Relaxed structures from a DFT study of an interstitial N2 molecule in amorphous In-Ga-Zn oxide (In:Ga:Zn = 1:2:1)

They can include metastable forms and reference structures, such as a clean host or a free molecule. Learned potentials proposed many of the starting structures, and made any amorphous part.

A periodic cell (Ga36In18N2O99Zn18), relaxed in r2SCAN:
173
Lattice="13.0268 0 0 0 13.0268 0 0 0 13.0268" pbc="T T T"
Ga 3.39 8.205 0.034
O 8.481 12.937 0.135
O 12.829 3.83 0.156
Ga 1.408 2.897 0.337
Ga 10.371 8.113 0.384
O 4.922 9.046 0.544
O 6.99 2.553 0.634
O 8.1 5.454 0.562
O 10.221 9.991 0.582
Ga 8.603 1.59 0.73
O 12.38 8.504 0.674
Ga 12.005 10.377 0.657
N 5.586 12.05 0.737
N 4.625 12.566 0.684
O 0.357 11.656 0.918
Ga 11.282 3.151 0.961
Zn 8.737 11.23 1.046
Ga 0.015 0.484 1.219
Ga 1.441 5.977 1.157
O 2.263 4.328 1.346
O 1.647 1.4 1.373
O 4.245 2.404 1.487
O 2.932 7.081 1.497
O 7.465 9.925 1.81
O 11.677 1.617 1.872
Ga 9.139 5.625 2.031
O 10.613 4.515 2.097
O 9.729 7.425 2.069
Zn 5.755 9.045 2.322
Ga 3.761 4.018 2.364
O 5.532 4.558 2.418
In 3.315 0.616 2.526
O 0.222 6.237 2.452
O 8.513 1.738 2.586
In 6.405 2.394 2.683
Zn 12.684 8.152 2.708
O 12.029 10.135 2.698
O 9.686 11.99 2.725
O 6.971 7.527 2.755
Ga 8.44 8.656 2.769
O 2.972 11.603 2.773
O 5.48 0.495 3.032
In 0.929 11.077 2.998
Ga 2.77 7.861 3.164
O 1.366 9.007 3.2
Ga 6.468 5.879 3.304
O 0.316 0.067 3.427
O 4.265 8.816 3.459
O 8.181 5.15 3.631
In 11.819 5.251 3.635
Ga 9.208 0.445 3.691
Zn 12.079 1.556 3.748
Ga 10.595 10.709 3.662
O 12.526 3.397 4.248
O 3.185 3.941 4.161
O 9.303 9.467 4.191
O 3.047 1.095 4.489
In 3.455 10.39 4.52
Ga 6.044 12.583 4.484
O 2.402 6.791 4.623
O 12.059 7.152 4.565
O 6.108 2.776 4.742
O 7.782 0.159 4.839
O 10.664 0.739 4.779
O 5.52 6.273 4.779
O 5.503 10.882 4.757
Zn 1.365 3.71 4.891
O 1.581 11.122 5.137
Zn 4.268 2.392 5.176
Zn 3.775 5.516 5.154
In 1.372 0.22 5.359
Ga 8.64 4.593 5.402
Ga 0.732 6.998 5.423
O 11.254 10.994 5.394
O 10.464 5.031 5.487
O 8.646 2.811 5.756
Ga 7.156 1.669 5.872
O 0.626 5.228 6.05
O 5.613 0.404 6.111
O 0.973 2.218 6.084
Zn 11.821 3.474 6.118
Zn 10.86 6.91 6.125
O 3.707 9.177 6.378
In 9.613 10.119 6.403
Ga 11.189 12.949 6.377
Ga 6.11 6.422 6.499
O 0.598 8.43 6.502
In 5.885 9.86 6.546
In 0.156 10.444 6.628
O 7.593 5.375 6.768
O 12.95 12.576 6.829
O 9.521 8.134 6.85
O 7.694 10.83 6.947
O 4.399 5.755 7.049
O 4.009 2.374 7.137
O 11.207 1.723 7.186
O 2.602 0.192 7.336
Zn 3.237 7.372 7.262
Ga 4.414 0.489 7.448
O 6.285 8.009 7.373
Ga 2.128 2.165 7.507
Zn 9.369 2.296 7.499
O 9.966 12.077 7.475
O 7.717 1.143 7.686
Ga 8.203 12.368 7.888
O 12.261 3.951 8.019
Ga 0.8 5.04 8.007
O 4.848 10.968 8.048
O 11.435 6.745 8.12
O 11.841 9.709 8.144
Ga 3.315 9.907 8.112
O 2.229 3.874 8.181
O 1.624 6.697 8.158
Zn 4.289 4.163 8.275
O 1.662 10.586 8.285
Zn 13.025 8.061 8.417
Ga 9.941 7.819 8.614
Ga 12.294 2.164 8.655
O 9.259 3.708 8.757
O 6.038 3.497 8.923
Zn 10.766 5.04 8.859
O 1.011 1.678 9.003
In 7.533 4.965 8.998
O 3.683 8.314 9.037
In 1.386 12.549 8.965
O 4.896 0.439 9.197
Zn 5.618 7.93 9.282
O 8.983 6.507 9.493
Zn 6.049 11.031 9.547
O 7.646 12.106 9.615
In 6.509 1.671 9.724
O 9.779 9.277 9.764
O 12.611 12.342 9.836
O 3.564 4.999 10.019
O 6.176 6.254 10.039
In 11.443 10.635 9.964
O 11.274 1.843 10.125
O 0.737 5.022 10.101
Zn 2.098 3.628 10.244
In 2.228 6.782 10.212
O 0.436 7.928 10.354
O 6.643 9.204 10.361
O 8.192 1.365 10.849
In 9.606 2.914 10.798
O 10.77 4.684 10.79
O 2.384 12.426 10.882
Ga 4.141 12.935 10.871
Ga 8.43 9.237 10.979
Ga 11.778 0.356 11.112
Ga 4.854 5.631 11.121
O 10.348 12.172 11.07
O 7.951 4.311 11.182
O 5.045 11.385 11.173
Ga 8.546 12.536 11.295
O 5.037 1.38 11.578
In 9.181 6.035 11.603
In 12.476 5.405 11.704
O 3.799 7.074 11.674
O 12.614 10.252 11.775
O 2.592 2.874 11.959
O 8.018 10.76 11.981
Zn 1.388 11.218 12.049
Ga 0.428 8.465 12.12
O 8.772 7.994 12.263
In 6.1 10.042 12.319
O 5.26 4.34 12.402
O 12.763 0.936 12.477
O 1.038 6.563 12.503
Ga 4.342 2.692 12.618
O 10.95 6.544 12.616
O 2.039 9.346 12.553
Ga 7.075 4.159 12.817
O 9.853 2.685 12.936

A periodic cell (Ga36In18N2O99Zn18), relaxed in HSE06:
173
Lattice="13.0268 0 0 0 13.0268 0 0 0 13.0268" pbc="T T T"
Ga 3.396 8.199 0.032
O 8.486 12.932 0.114
O 12.829 3.826 0.168
Ga 1.422 2.926 0.368
Ga 10.369 8.112 0.377
O 4.935 9.036 0.515
O 6.988 2.557 0.635
O 8.118 5.44 0.564
O 10.231 9.985 0.571
Ga 8.592 1.58 0.718
O 12.382 8.502 0.683
Ga 12.012 10.37 0.664
N 4.614 12.553 0.688
N 5.574 12.052 0.762
O 0.333 11.676 0.929
Ga 11.278 3.144 0.962
Zn 8.737 11.22 1.038
Ga 0.003 0.496 1.141
Ga 1.444 5.989 1.177
O 1.628 1.401 1.365
O 2.266 4.343 1.374
O 4.226 2.405 1.485
O 2.927 7.1 1.506
O 7.468 9.916 1.814
O 11.694 1.607 1.856
Ga 9.146 5.621 2.035
O 10.625 4.519 2.099
O 9.722 7.422 2.057
Zn 5.751 9.026 2.301
Ga 3.769 4.013 2.377
O 5.535 4.55 2.417
In 3.28 0.622 2.543
O 0.223 6.237 2.465
O 8.495 1.711 2.571
In 6.398 2.37 2.675
O 6.968 7.514 2.747
Zn 12.695 8.158 2.715
O 12.03 10.146 2.698
O 9.668 11.972 2.732
Ga 8.433 8.645 2.759
O 2.948 11.621 2.788
O 5.449 0.498 3.029
In 0.912 11.106 3.017
Ga 2.761 7.889 3.165
O 1.364 9.035 3.192
Ga 6.474 5.867 3.3
O 4.254 8.845 3.447
O 0.341 0.074 3.496
O 8.19 5.16 3.636
In 11.829 5.245 3.637
Ga 9.194 0.43 3.685
Zn 12.088 1.542 3.736
Ga 10.59 10.698 3.658
O 12.525 3.398 4.249
O 3.191 3.948 4.166
O 9.298 9.452 4.179
O 3.039 1.105 4.497
In 3.443 10.4 4.52
Ga 6.014 12.602 4.489
O 2.399 6.811 4.617
O 12.069 7.129 4.574
O 6.112 2.762 4.72
O 7.758 0.164 4.823
O 10.655 0.728 4.759
O 5.532 6.266 4.773
O 5.47 10.91 4.783
Zn 1.366 3.698 4.897
Zn 3.775 5.54 5.137
Zn 4.272 2.394 5.179
O 1.586 11.116 5.156
In 1.382 0.212 5.385
Ga 8.642 4.601 5.407
Ga 0.737 6.992 5.435
O 11.237 10.97 5.391
O 10.462 5.034 5.486
O 8.633 2.825 5.766
Ga 7.16 1.672 5.862
O 5.599 0.434 6.11
O 0.98 2.213 6.091
Zn 11.813 3.477 6.115
O 0.654 5.224 6.06
Zn 10.866 6.912 6.134
O 3.706 9.184 6.38
In 9.572 10.122 6.361
Ga 11.184 12.94 6.354
Ga 6.111 6.423 6.492
O 0.586 8.426 6.505
In 5.869 9.869 6.545
In 0.158 10.436 6.648
O 7.593 5.383 6.771
O 12.937 12.56 6.818
O 9.546 8.158 6.862
O 7.678 10.835 6.925
O 4.402 5.759 7.036
O 3.995 2.396 7.142
O 11.197 1.726 7.163
Zn 3.247 7.374 7.272
O 6.276 8.017 7.349
O 2.611 0.207 7.36
O 9.948 12.071 7.43
Ga 4.415 0.532 7.456
Ga 2.113 2.163 7.522
Zn 9.358 2.294 7.505
O 7.714 1.135 7.673
Ga 8.202 12.365 7.875
O 12.263 3.952 8.02
Ga 0.808 5.032 8.014
O 11.433 6.743 8.13
Ga 3.323 9.904 8.113
O 4.862 10.94 8.069
O 2.219 3.855 8.226
O 1.628 6.689 8.161
O 11.881 9.704 8.186
Zn 4.29 4.175 8.274
O 1.682 10.602 8.28
Zn 0.004 8.051 8.431
Ga 12.277 2.16 8.631
Ga 9.951 7.823 8.62
O 9.256 3.708 8.768
O 6.049 3.505 8.927
Zn 10.772 5.036 8.879
O 0.977 1.65 8.983
In 7.543 4.967 9.001
O 3.688 8.312 9.038
In 1.386 12.545 8.971
O 4.926 0.439 9.193
Zn 5.634 7.932 9.267
O 8.997 6.499 9.493
Zn 6.066 11.036 9.554
O 7.676 12.082 9.604
In 6.506 1.693 9.731
O 9.794 9.262 9.787
O 12.627 12.308 9.85
O 3.572 5.017 10.015
O 6.178 6.25 10.027
In 11.459 10.611 9.989
O 11.236 1.82 10.082
O 0.734 5.041 10.117
In 2.237 6.791 10.204
Zn 2.105 3.666 10.275
O 0.476 7.938 10.37
O 6.649 9.199 10.366
O 8.187 1.362 10.831
In 9.603 2.909 10.8
O 10.778 4.666 10.809
O 2.402 12.419 10.871
Ga 4.153 12.941 10.862
Ga 8.434 9.23 10.984
Ga 11.764 0.349 11.07
Ga 4.862 5.638 11.118
O 10.349 12.157 11.05
O 7.963 4.317 11.19
O 5.067 11.406 11.181
Ga 8.552 12.527 11.28
O 5.02 1.401 11.562
In 9.194 6.033 11.598
In 12.481 5.395 11.718
O 3.79 7.063 11.678
O 12.627 10.239 11.79
O 2.594 2.903 11.984
O 8.009 10.751 11.979
Zn 1.404 11.194 12.029
Ga 0.438 8.452 12.138
O 8.772 7.981 12.258
In 6.096 10.041 12.299
O 12.736 0.951 12.427
O 5.271 4.345 12.394
O 1.026 6.556 12.528
Ga 4.344 2.703 12.623
O 10.962 6.571 12.574
O 2.047 9.339 12.562
Ga 7.082 4.162 12.819
O 9.85 2.674 12.939
